Relaxed surfaces of KB6 (Pm-3m)

Miller indices refer to the conventional cell with roughly a = 4.2 Å. A slab's termination, or an adsorbate's site, needn't be the most stable one. Unless it was free, the lattice is the bulk crystal's, which may come from another functional.

A (111) slab with N added as an adsorbate (18 B, 3 K and 1 N atoms), relaxed in RPBE with the first 11 atoms held:
22
Lattice="6.0211 0 0 3.0105 5.2144 0 0 0 21.4558" pbc="T T F"
K 3.029 1.852 6.392
B 6.041 0.904 6.636
B 4.02 4.905 6.833
B 8.061 4.906 6.831
B 6.043 2.405 7.498
B 5.133 3.908 7.499
B 6.949 3.908 7.501
B 5.141 2.896 8.988
B 6.93 2.897 8.994
B 6.036 4.468 8.977
K 3.019 5.179 9.485
B 3.025 0.651 9.958
B 2.12 2.175 9.972
B 3.931 2.175 9.969
B 2.178 1.114 11.461
B 3.876 1.114 11.46
B 3.029 2.687 11.494
B 3.026 4.228 11.977
B 0.909 0.478 12.382
B 5.146 0.474 12.378
K 6.04 3.519 12.922
N 6.036 0.93 13.415

A (111) slab with N added as an adsorbate (18 B, 3 K and 1 N atoms), relaxed in RPBE with the first 11 atoms held:
22
Lattice="6.0211 0 0 3.0105 5.2144 0 0 0 21.4558" pbc="T T F"
K 3.029 1.852 6.392
B 6.041 0.904 6.636
B 4.02 4.905 6.833
B 8.061 4.906 6.831
B 6.043 2.405 7.498
B 5.133 3.908 7.499
B 6.949 3.908 7.501
B 5.141 2.896 8.988
B 6.93 2.897 8.994
B 6.036 4.468 8.977
K 3.019 5.179 9.485
B 2.142 2.201 9.941
B 3.004 0.648 9.976
B 3.92 2.232 9.987
B 2.14 1.215 11.429
B 3.931 1.162 11.441
B 2.99 2.686 11.434
K 5.874 3.519 12.07
B 5.197 0.429 12.262
B 0.888 0.733 12.354
B 2.781 4.011 12.359
N 3.387 4.954 13.217

A (111) slab (18 B and 3 K atoms), relaxed in RPBE with the first 11 atoms held:
21
Lattice="6.0211 0 0 3.0105 5.2144 0 0 0 21.4558" pbc="T T F"
K 3.029 1.852 6.392
B 6.041 0.904 6.636
B 4.02 4.905 6.833
B 8.061 4.906 6.831
B 6.043 2.405 7.498
B 5.133 3.908 7.499
B 6.949 3.908 7.501
B 5.141 2.896 8.988
B 6.93 2.897 8.994
B 6.036 4.468 8.977
K 3.019 5.179 9.485
B 3.04 0.651 9.975
B 2.126 2.211 9.995
B 3.935 2.2 9.983
B 2.157 1.139 11.469
B 3.912 1.173 11.472
B 3.065 2.712 11.471
B 0.737 0.674 12.139
B 2.758 4.175 12.137
B 5.212 0.424 12.333
K 5.899 3.503 12.577
